Relaxed structures from a DFT study of 1,2,4-triazole adsorbed on amorphous SiO2 with 4.1 Si-CH3 per nm²

They can include metastable forms and reference structures, such as a clean host or a free molecule. Learned potentials proposed many of the starting structures, and made any amorphous part.

A slab (C8H27N3O54Si29), relaxed in r2SCAN+rVV10 with the first 34 atoms held:
121
Lattice="12.0481 0 0 -0.1842 12.0409 0 0 0 32" pbc="T T F"
H 6.495 8.504 5
H 1.397 2.37 5.221
H 5.891 4.253 5.189
H 11.44 11.547 5.236
O 0.269 11.591 5.618
O 0.771 2.226 5.933
O 8.161 3.645 6.092
H 10.633 4.226 6.212
Si 6.606 3.958 6.436
Si 6.571 8.685 6.449
Si 0.771 0.764 6.654
O 7.192 10.182 6.744
H 2.94 4.14 6.884
Si 9.444 3.98 7.027
O 5.941 2.668 7.147
O 7.549 7.546 7.092
O 5.076 8.57 7.086
O 2.237 0.405 7.21
O 6.488 5.182 7.481
O 9.145 0.083 7.704
O 11.695 0.874 7.784
O 9.067 5.368 7.81
O 3.884 10.753 7.875
O 9.703 2.679 7.951
Si 7.654 6.183 7.968
Si 7.948 10.878 8
Si 3.326 0.06 8.346
Si 10.2 1.178 8.301
Si 4.285 9.267 8.312
O 8.806 9.659 8.647
O 2.967 8.441 8.835
O 6.863 11.426 9.101
O 5.329 9.28 9.562
O 2.308 11.819 9.685
Si 2.997 4.299 8.334
O 2.974 5.893 8.492
O 4.461 1.176 8.654
Si 5.365 2.518 8.673
O 4.395 3.777 8.964
O 1.799 3.602 9.174
O 7.32 6.43 9.539
Si 2.833 7.035 9.594
O 6.534 2.638 9.809
O 10.333 1.078 9.899
Si 9.214 9.469 10.204
O 1.416 6.827 10.349
O 10.7 9.998 10.448
O 11.682 3.296 10.548
O 4.148 7.03 10.571
Si 1.253 3.33 10.68
O 9.026 7.956 10.712
Si 7.103 11.449 10.712
O 9.018 3.139 10.806
Si 10.439 2.334 10.922
H 4.883 4.791 10.917
Si 4.976 8.409 10.914
Si 7.578 2.402 11.035
Si 7.695 7.072 10.978
Si 2 0.303 11.127
O 7.918 0.832 11.068
O 8.199 10.345 11.091
O 1.858 1.921 11.215
O 0.333 11.793 11.34
O 6.405 7.943 11.517
O 1.627 4.59 11.668
O 5.883 11.202 11.741
N 4.664 4.407 11.825
Si 1.167 6.153 11.815
O 3.96 9.248 11.848
Si 11.453 10.562 11.758
N 4.347 3.104 11.948
O 8.031 6.002 12.121
O 0.33 9.316 12.21
O 2.782 11.671 12.251
O 10.749 1.76 12.387
O 11.726 6.217 12.454
O 7.129 2.721 12.565
O 1.973 7.187 12.804
Si 3.38 10.317 12.931
O 10.419 11.171 12.867
C 4.543 5.03 13.004
H 4.719 6.084 13.139
C 4.056 3.008 13.234
H 10.42 4.331 13.154
H 8.938 3.466 13.281
Si 1.18 8.532 13.342
Si 6.006 11.181 13.403
Si 10.355 0.641 13.495
H 3.767 2.068 13.678
C 9.508 4.25 13.746
Si 8.593 5.849 13.663
H 7.1 9.048 13.701
H 8.314 10.318 13.713
O 6.25 0.66 13.924
O 8.801 0.946 13.868
Si 7.396 1.794 13.915
N 4.166 4.167 13.934
O 2.276 9.58 13.865
O 4.565 10.674 13.94
Si 11.344 6.643 14.024
O 9.757 6.971 14.006
C 7.31 10.062 14.042
O 0.096 8.024 14.421
H 0.426 0.704 14.714
H 6.775 7.106 14.714
H 9.78 3.955 14.757
H -0.039 4.375 14.834
H 6.429 5.376 14.783
C 7.22 6.119 14.865
C 11.421 0.821 14.98
H 7.281 10.069 15.134
C -0.069 5.388 15.229
H 11.295 1.801 15.443
C 7.17 2.717 15.486
H 6.17 3.157 15.498
H 0.951 5.672 15.497
H 11.182 0.059 15.726
H 7.894 3.498 15.694
H 7.608 6.092 15.886
H 11.391 5.381 16.15
H 7.217 1.982 16.293

A slab (C8H27N3O54Si29), relaxed in r2SCAN+rVV10 with the first 34 atoms held:
121
Lattice="12.0481 0 0 -0.1842 12.0409 0 0 0 32" pbc="T T F"
H 6.495 8.504 5
H 1.397 2.37 5.221
H 5.891 4.253 5.189
H 11.44 11.547 5.236
O 0.269 11.591 5.618
O 0.771 2.226 5.933
O 8.161 3.645 6.092
H 10.633 4.226 6.212
Si 6.606 3.958 6.436
Si 6.571 8.685 6.449
Si 0.771 0.764 6.654
O 7.192 10.182 6.744
H 2.94 4.14 6.884
Si 9.444 3.98 7.027
O 5.941 2.668 7.147
O 7.549 7.546 7.092
O 5.076 8.57 7.086
O 2.237 0.405 7.21
O 6.488 5.182 7.481
O 9.145 0.083 7.704
O 11.695 0.874 7.784
O 9.067 5.368 7.81
O 3.884 10.753 7.875
O 9.703 2.679 7.951
Si 7.654 6.183 7.968
Si 7.948 10.878 8
Si 3.326 0.06 8.346
Si 10.2 1.178 8.301
Si 4.285 9.267 8.312
O 8.806 9.659 8.647
O 2.967 8.441 8.835
O 6.863 11.426 9.101
O 5.329 9.28 9.562
O 2.308 11.819 9.685
Si 2.996 4.3 8.334
O 2.985 5.894 8.504
O 4.47 1.165 8.654
Si 5.363 2.514 8.673
O 4.378 3.754 8.963
O 1.783 3.616 9.165
O 7.32 6.44 9.535
Si 2.833 7.039 9.601
O 6.525 2.633 9.817
O 10.327 1.073 9.898
Si 9.215 9.473 10.204
O 1.409 6.84 10.348
O 10.701 10.005 10.447
O 11.675 3.289 10.542
O 4.13 7.048 10.599
Si 1.244 3.337 10.671
O 9.027 7.962 10.715
Si 7.101 11.452 10.712
O 9.014 3.139 10.796
Si 10.431 2.331 10.918
Si 4.977 8.418 10.919
Si 7.575 2.404 11.038
Si 7.695 7.076 10.974
Si 2.003 0.316 11.124
O 7.916 0.833 11.074
H 5.007 4.826 11.072
O 8.199 10.349 11.092
O 1.876 1.937 11.206
O 0.329 11.816 11.334
O 6.405 7.943 11.521
O 1.601 4.599 11.663
O 5.881 11.206 11.743
Si 1.148 6.163 11.808
Si 11.458 10.576 11.751
O 3.969 9.261 11.861
C 4.618 4.359 11.961
N 4.385 3.073 12.14
O 8.042 5.995 12.103
O 0.348 9.336 12.197
O 2.769 11.675 12.255
O 10.739 1.763 12.386
O 11.706 6.242 12.444
O 7.157 2.727 12.575
O 1.962 7.185 12.81
Si 3.377 10.328 12.938
O 10.426 11.173 12.868
N 4.285 5.039 13.069
H 10.432 4.341 13.158
H 4.244 6.036 13.209
H 8.963 3.457 13.285
Si 1.175 8.543 13.338
C 3.898 3.028 13.406
Si 6.002 11.192 13.404
Si 10.362 0.643 13.498
Si 8.588 5.841 13.648
C 9.519 4.252 13.747
H 7.094 9.055 13.693
H 8.307 10.323 13.718
O 6.255 0.669 13.926
O 8.811 0.943 13.889
Si 7.408 1.795 13.92
H 3.608 2.109 13.893
O 2.28 9.577 13.872
O 4.558 10.695 13.947
N 3.81 4.199 14.016
Si 11.33 6.659 14.019
O 9.738 6.971 14.016
C 7.302 10.067 14.042
O 0.077 8.046 14.408
H 6.378 5.361 14.641
H 0.445 0.7 14.697
H 6.744 7.089 14.653
H 9.791 3.969 14.761
H -0.009 4.398 14.806
C 7.169 6.093 14.802
C 11.443 0.829 14.972
H 7.27 10.066 15.134
C -0.063 5.405 15.215
H 11.33 1.815 15.424
C 7.178 2.723 15.489
H 6.175 3.154 15.505
H 0.951 5.704 15.491
H 11.204 0.078 15.727
H 7.896 3.51 15.693
H 7.489 6.027 15.844
H 11.392 5.373 16.131
H 7.231 1.993 16.301

A slab (C8H27N3O54Si29), relaxed in r2SCAN+rVV10 with the first 34 atoms held:
121
Lattice="12.0481 0 0 -0.1842 12.0409 0 0 0 32" pbc="T T F"
H 6.495 8.504 5
H 1.397 2.37 5.221
H 5.891 4.253 5.189
H 11.44 11.547 5.236
O 0.269 11.591 5.618
O 0.771 2.226 5.933
O 8.161 3.645 6.092
H 10.633 4.226 6.212
Si 6.606 3.958 6.436
Si 6.571 8.685 6.449
Si 0.771 0.764 6.654
O 7.192 10.182 6.744
H 2.94 4.14 6.884
Si 9.444 3.98 7.027
O 5.941 2.668 7.147
O 7.549 7.546 7.092
O 5.076 8.57 7.086
O 2.237 0.405 7.21
O 6.488 5.182 7.481
O 9.145 0.083 7.704
O 11.695 0.874 7.784
O 9.067 5.368 7.81
O 3.884 10.753 7.875
O 9.703 2.679 7.951
Si 7.654 6.183 7.968
Si 7.948 10.878 8
Si 3.326 0.06 8.346
Si 10.2 1.178 8.301
Si 4.285 9.267 8.312
O 8.806 9.659 8.647
O 2.967 8.441 8.835
O 6.863 11.426 9.101
O 5.329 9.28 9.562
O 2.308 11.819 9.685
Si 2.987 4.304 8.339
O 2.959 5.897 8.502
O 4.468 1.167 8.662
Si 5.355 2.523 8.667
O 4.363 3.749 8.982
O 1.774 3.615 9.171
O 7.325 6.462 9.522
Si 2.837 7.038 9.61
O 6.514 2.636 9.815
O 10.336 1.081 9.901
Si 9.227 9.482 10.202
O 1.416 6.848 10.375
O 10.712 10.037 10.425
O 11.716 3.26 10.602
O 4.143 7.035 10.588
Si 1.285 3.343 10.696
O 9.043 7.973 10.716
Si 7.114 11.46 10.708
O 9.031 3.137 10.824
Si 10.449 2.318 10.945
Si 4.989 8.395 10.917
Si 7.579 2.418 11.021
Si 7.707 7.081 10.961
Si 2.025 0.329 11.124
O 7.921 0.848 11.052
O 8.214 10.363 11.093
O 1.992 1.96 11.217
O 0.337 11.87 11.348
O 6.431 7.96 11.514
O 1.661 4.611 11.669
Si 11.474 10.604 11.728
O 5.895 11.227 11.748
Si 1.17 6.164 11.836
O 3.993 9.252 11.865
O 8.059 5.963 12.046
O 0.389 9.373 12.146
O 2.795 11.669 12.242
O 10.741 1.739 12.414
O 7.072 2.731 12.538
O 11.731 6.203 12.496
O 1.959 7.205 12.835
Si 3.385 10.312 12.928
O 10.431 11.162 12.854
H 10.454 4.339 13.173
H 8.986 3.446 13.274
Si 1.166 8.568 13.318
Si 6.002 11.198 13.404
Si 10.321 0.615 13.503
Si 8.567 5.829 13.602
C 9.526 4.253 13.739
H 8.3 10.304 13.697
O 8.745 0.917 13.801
H 7.055 9.068 13.77
O 6.207 0.695 13.922
Si 7.384 1.819 13.887
O 9.682 7.003 13.946
O 2.272 9.599 13.869
O 4.553 10.716 13.946
Si 11.277 6.707 14.028
H 4.51 1.485 14.127
C 7.3 10.089 14.065
N 3.754 2.148 14.282
N 4.02 3.472 14.333
H 6.311 5.323 14.425
O 0.023 8.113 14.358
H 2.01 0.948 14.472
C 2.449 1.932 14.471
N 1.816 3.079 14.648
C 2.823 3.986 14.554
H 2.677 5.052 14.642
H 6.683 7.041 14.567
C 7.094 6.037 14.693
H 9.783 3.976 14.759
H 0.067 0.083 15.097
C 11.26 0.761 15.077
H -0.001 4.554 15.053
H 11.625 1.779 15.231
H 7.3 10.138 15.156
C 11.791 5.56 15.384
C 7.213 2.72 15.475
H 6.235 3.205 15.507
H 7.974 3.464 15.685
H 7.336 5.908 15.75
H 10.62 0.491 15.919
H 0.622 5.982 15.876
H 11.008 5.487 16.141
H 7.243 1.967 16.267

A slab (C8H27N3O54Si29), relaxed in r2SCAN+rVV10 with the first 34 atoms held:
121
Lattice="12.0481 0 0 -0.1842 12.0409 0 0 0 32" pbc="T T F"
H 6.495 8.504 5
H 1.397 2.37 5.221
H 5.891 4.253 5.189
H 11.44 11.547 5.236
O 0.269 11.591 5.618
O 0.771 2.226 5.933
O 8.161 3.645 6.092
H 10.633 4.226 6.212
Si 6.606 3.958 6.436
Si 6.571 8.685 6.449
Si 0.771 0.764 6.654
O 7.192 10.182 6.744
H 2.94 4.14 6.884
Si 9.444 3.98 7.027
O 5.941 2.668 7.147
O 7.549 7.546 7.092
O 5.076 8.57 7.086
O 2.237 0.405 7.21
O 6.488 5.182 7.481
O 9.145 0.083 7.704
O 11.695 0.874 7.784
O 9.067 5.368 7.81
O 3.884 10.753 7.875
O 9.703 2.679 7.951
Si 7.654 6.183 7.968
Si 7.948 10.878 8
Si 3.326 0.06 8.346
Si 10.2 1.178 8.301
Si 4.285 9.267 8.312
O 8.806 9.659 8.647
O 2.967 8.441 8.835
O 6.863 11.426 9.101
O 5.329 9.28 9.562
O 2.308 11.819 9.685
Si 2.992 4.309 8.334
O 2.988 5.901 8.486
O 4.469 1.165 8.66
Si 5.352 2.52 8.664
O 4.361 3.744 8.988
O 1.77 3.628 9.156
O 7.332 6.455 9.528
Si 2.844 7.033 9.601
O 6.504 2.625 9.82
O 10.331 1.089 9.902
Si 9.23 9.487 10.203
O 1.419 6.818 10.347
O 10.706 10.059 10.438
O 11.705 3.276 10.574
O 4.146 7.031 10.587
Si 1.276 3.346 10.676
O 9.046 7.976 10.716
Si 7.11 11.451 10.709
O 9.012 3.143 10.823
Si 10.44 2.338 10.932
Si 4.978 8.403 10.918
Si 7.57 2.406 11.024
Si 7.704 7.093 10.965
Si 2.033 0.326 11.131
O 7.918 0.84 11.066
O 8.212 10.358 11.093
O 1.979 1.961 11.196
O 0.353 11.857 11.372
O 6.423 7.966 11.512
O 1.664 4.598 11.663
O 5.891 11.206 11.741
Si 1.183 6.16 11.823
O 3.966 9.26 11.843
Si 11.462 10.613 11.754
O 8.051 5.996 12.079
O 0.33 9.357 12.188
O 2.837 11.696 12.236
O 10.739 1.782 12.404
O 7.034 2.719 12.535
O 11.739 6.19 12.471
O 1.965 7.224 12.791
Si 3.39 10.322 12.93
O 10.42 11.205 12.867
H 4.582 4.333 12.964
H 4.345 1.768 13.177
H 10.392 4.316 13.198
H 8.895 3.473 13.285
Si 1.17 8.562 13.324
Si 6.016 11.165 13.401
Si 10.339 0.665 13.51
Si 8.569 5.864 13.632
N 3.835 2.471 13.69
C 3.944 3.808 13.658
H 7.144 9.062 13.71
H 8.34 10.346 13.713
O 8.772 0.976 13.849
C 9.461 4.254 13.762
O 6.223 0.661 13.897
Si 7.362 1.805 13.895
O 2.261 9.614 13.852
O 4.583 10.651 13.941
Si 11.326 6.665 14.019
O 9.732 6.981 13.981
C 7.342 10.08 14.047
O 0.068 8.058 14.389
N 2.959 2.089 14.641
N 3.152 4.344 14.572
H 6.324 5.422 14.554
H 6.715 7.135 14.605
H 0.385 0.788 14.77
H 9.699 3.963 14.783
C 7.126 6.134 14.752
C 11.37 0.849 15.016
H 11.871 4.418 14.957
C 2.577 3.253 15.141
H 7.312 10.091 15.139
C 11.917 5.454 15.283
H 11.19 1.814 15.496
C 7.108 2.73 15.461
H 6.081 3.099 15.499
H 0.915 5.691 15.492
H 7.778 3.561 15.648
H 11.147 0.063 15.741
H 7.407 6.045 15.804
H 1.864 3.311 15.948
H 11.356 5.555 16.215
H 7.22 2.008 16.274

A slab (C8H27N3O54Si29), relaxed in r2SCAN+rVV10 with the first 34 atoms held:
121
Lattice="12.0481 0 0 -0.1842 12.0409 0 0 0 32" pbc="T T F"
H 6.495 8.504 5
H 1.397 2.37 5.221
H 5.891 4.253 5.189
H 11.44 11.547 5.236
O 0.269 11.591 5.618
O 0.771 2.226 5.933
O 8.161 3.645 6.092
H 10.633 4.226 6.212
Si 6.606 3.958 6.436
Si 6.571 8.685 6.449
Si 0.771 0.764 6.654
O 7.192 10.182 6.744
H 2.94 4.14 6.884
Si 9.444 3.98 7.027
O 5.941 2.668 7.147
O 7.549 7.546 7.092
O 5.076 8.57 7.086
O 2.237 0.405 7.21
O 6.488 5.182 7.481
O 9.145 0.083 7.704
O 11.695 0.874 7.784
O 9.067 5.368 7.81
O 3.884 10.753 7.875
O 9.703 2.679 7.951
Si 7.654 6.183 7.968
Si 7.948 10.878 8
Si 3.326 0.06 8.346
Si 10.2 1.178 8.301
Si 4.285 9.267 8.312
O 8.806 9.659 8.647
O 2.967 8.441 8.835
O 6.863 11.426 9.101
O 5.329 9.28 9.562
O 2.308 11.819 9.685
Si 2.989 4.301 8.336
O 2.945 5.892 8.509
O 4.465 1.169 8.659
Si 5.355 2.522 8.666
O 4.366 3.753 8.982
O 1.777 3.591 9.152
O 7.327 6.458 9.525
Si 2.828 7.039 9.611
O 6.513 2.625 9.812
O 10.349 1.09 9.9
Si 9.229 9.487 10.203
O 1.403 6.84 10.379
O 10.71 10.041 10.446
O 11.713 3.288 10.591
O 4.135 7.035 10.589
Si 1.286 3.334 10.676
O 9.047 7.974 10.71
Si 7.111 11.457 10.711
O 9.023 3.139 10.812
Si 10.449 2.336 10.935
Si 4.982 8.399 10.916
Si 7.576 2.407 11.02
Si 7.706 7.092 10.958
Si 2.037 0.316 11.136
O 7.934 0.841 11.053
O 8.208 10.356 11.091
O 1.967 1.95 11.219
O 0.364 11.825 11.38
O 6.424 7.957 11.511
O 1.701 4.599 11.644
Si 1.211 6.149 11.847
Si 11.458 10.595 11.766
O 5.896 11.229 11.751
O 3.981 9.259 11.851
O 8.073 5.992 12.059
O 0.306 9.324 12.225
O 2.83 11.684 12.243
O 10.758 1.767 12.401
O 7.057 2.723 12.53
O 11.812 6.116 12.607
O 2.006 7.219 12.803
Si 3.409 10.327 12.931
O 10.415 11.194 12.868
H 8.918 3.499 13.177
H 10.433 4.324 13.156
Si 1.199 8.554 13.334
Si 6.018 11.201 13.414
Si 10.34 0.66 13.512
Si 8.591 5.845 13.607
C 9.495 4.239 13.703
H 7.128 9.082 13.702
H 8.338 10.354 13.713
O 8.777 0.981 13.84
O 6.231 0.681 13.938
Si 7.37 1.821 13.895
O 2.28 9.614 13.856
O 9.729 7.005 13.966
C 7.337 10.096 14.046
O 4.589 10.665 13.952
Si 11.309 6.693 14.078
H 0.891 3.613 14.224
H 2.095 4.93 14.258
H 6.316 5.439 14.402
O 0.142 8.02 14.434
H 6.767 7.13 14.603
H 9.725 3.887 14.704
C 7.127 6.104 14.704
H 0.374 0.642 14.78
C 1.522 4.229 14.865
C 11.369 0.815 15.021
H 7.311 10.099 15.139
H 2.242 3.578 15.367
N 11.531 5.618 15.399
H 11.288 1.801 15.485
C 7.158 2.764 15.458
H 6.163 3.212 15.48
H 7.892 3.534 15.667
H 11.076 0.066 15.76
H 7.338 5.926 15.759
C 0.694 4.945 15.904
H 7.201 2.032 16.269
C 10.61 5.467 16.433
H 1.322 5.688 16.436
H 9.691 6.034 16.464
N 0.062 3.999 16.84
N 10.916 4.593 17.315
H 0.651 3.769 17.63
